Relaxed crystal structures

CuTi15C6N10 (Im-3m), no spin, relaxed in r2SCAN:
{"group": "Im-3m", "cell": {"a": 8.535}, "sites": [["Cu", "2a", 0, 0, 0], ["Ti", "6b", 0, 0.5, 0.5], ["Ti", "24h", 0, 0.2473, 0.2473], ["C", "12e", 0.2566, 0, 0], ["N", "12d", 0.25, 0, 0.5], ["N", "8c", 0.25, 0.25, 0.25]]}

Zr4TiCN4 (I4/m), relaxed in r2SCAN:
{"group": "I4/m", "cell": {"a": 7.209, "c": 4.535}, "sites": [["Zr", "8h", 0.2032, 0.4, 0], ["Ti", "2a", 0, 0, 0], ["C", "2b", 0, 0, 0.5], ["N", "8h", 0.1, 0.7051, 0]]}

Zr2Ti2WC5 (C2/m), relaxed in r2SCAN:
{"group": "I2/m", "cell": {"a": 7.084, "b": 4.493, "c": 7.089, "beta": 89.82}, "sites": [["W", "2a", 0, 0, 0], ["Zr", "4i", 0.1995, 0, 0.4033], ["Ti", "4i", 0.6003, 0, 0.2004], ["C", "2b", 0, 0.5, 0], ["C", "4i", 0.1057, 0, 0.7116], ["C", "4i", 0.6997, 0, 0.9074]]}

Zr4TiC2N3 (C2/m), relaxed in r2SCAN:
{"group": "I2/m", "cell": {"a": 7.256, "b": 4.588, "c": 7.199, "beta": 89.75}, "sites": [["Ti", "2a", 0, 0, 0], ["Zr", "4i", 0.1992, 0, 0.4004], ["Zr", "4i", 0.6007, 0, 0.2037], ["N", "2b", 0, 0.5, 0], ["C", "4i", 0.0975, 0, 0.7059], ["N", "4i", 0.7073, 0, 0.9012]]}

Hf2Zr2TiC3N2 (C2/m), relaxed in r2SCAN:
{"group": "I2/m", "cell": {"a": 7.266, "b": 4.557, "c": 7.215, "beta": 89.76}, "sites": [["Ti", "2a", 0, 0, 0], ["Zr", "4i", 0.2005, 0, 0.4012], ["Hf", "4i", 0.6003, 0, 0.2036], ["C", "2b", 0, 0.5, 0], ["C", "4i", 0.0996, 0, 0.7054], ["N", "4i", 0.7015, 0, 0.9011]]}

Hf2Zr2TiC3N2 (Cm), relaxed in r2SCAN:
{"group": "Im", "cell": {"a": 7.242, "b": 4.587, "c": 7.198, "beta": 89.72}, "sites": [["Ti", "2a", 0.003, 0, 0.001], ["Zr", "2a", 0.1946, 0, 0.397], ["Zr", "2a", 0.7945, 0, 0.5981], ["Hf", "2a", 0.5942, 0, 0.198], ["Hf", "2a", 0.3927, 0, 0.7932], ["N", "2a", 0.4949, 0, 0.4961], ["N", "2a", 0.6963, 0, 0.9007], ["C", "2a", 0.0953, 0, 0.705], ["C", "2a", 0.8978, 0, 0.2881], ["C", "2a", 0.2894, 0, 0.0944]]}

Hf2Zr2TiC4N (C2/m), relaxed in r2SCAN:
{"group": "I2/m", "cell": {"a": 7.246, "b": 4.621, "c": 7.244, "beta": 89.96}, "sites": [["Ti", "2a", 0, 0, 0], ["Zr", "4i", 0.2013, 0, 0.3998], ["Hf", "4i", 0.6001, 0, 0.2018], ["N", "2b", 0, 0.5, 0], ["C", "4i", 0.0989, 0, 0.7094], ["C", "4i", 0.7054, 0, 0.9035]]}

Hf2Zr2TiC3N2 (C2/m), relaxed in PBEsol:
{"group": "I2/m", "cell": {"a": 7.209, "b": 4.525, "c": 7.163, "beta": 89.82}, "sites": [["Ti", "2a", 0, 0, 0], ["Zr", "4i", 0.2006, 0, 0.4007], ["Hf", "4i", 0.5999, 0, 0.2025], ["C", "2b", 0, 0.5, 0], ["C", "4i", 0.0992, 0, 0.7059], ["N", "4i", 0.7026, 0, 0.9016]]}

Hf2Zr2TiC3N2 (C2/m), relaxed in r2SCAN:
{"group": "C2/m", "cell": {"a": 10.703, "b": 3.226, "c": 7.919, "beta": 119.18}, "sites": [["Ti", "2a", 0, 0, 0], ["Hf", "4i", 0.201, 0, 0.8041], ["Zr", "4i", 0.4023, 0, 0.6055], ["C", "2c", 0, 0, 0.5], ["C", "4i", 0.4025, 0, 0.0959], ["N", "4i", 0.198, 0, 0.2918]]}

Hf2Zr2TiC3N2 (P-6m2), relaxed in r2SCAN:
{"group": "P-6m2", "cell": {"a": 3.224, "c": 26.705}, "sites": [["N", "1a", 0, 0, 0], ["Zr", "2h", "1/3", "2/3", 0.0551], ["C", "2i", "2/3", "1/3", 0.1049], ["Hf", "2g", 0, 0, 0.1544], ["N", "2h", "1/3", "2/3", 0.2032], ["Ti", "2i", "2/3", "1/3", 0.2511], ["C", "2g", 0, 0, 0.2938], ["Hf", "2h", "1/3", "2/3", 0.3447], ["C", "2i", "2/3", "1/3", 0.3964], ["Zr", "2g", 0, 0, 0.4445], ["N", "1d", "1/3", "2/3", 0.5]]}

Hf2Zr2TiC3N2 (Cm), relaxed in r2SCAN:
{"group": "Cm", "cell": {"a": 10.694, "b": 3.227, "c": 7.912, "beta": 119.07}, "sites": [["Hf", "2a", 0, 0, 0], ["Hf", "2a", 0.2015, 0, 0.8047], ["Zr", "2a", 0.3993, 0, 0.5932], ["Zr", "2a", 0.5963, 0, 0.3905], ["Ti", "2a", 0.7954, 0, 0.1919], ["C", "2a", 0.2022, 0, 0.2933], ["C", "2a", 0.3945, 0, 0.0975], ["C", "2a", 0.6018, 0, 0.8992], ["N", "2a", 0.7985, 0, 0.6972], ["N", "2a", 0.998, 0, 0.4967]]}
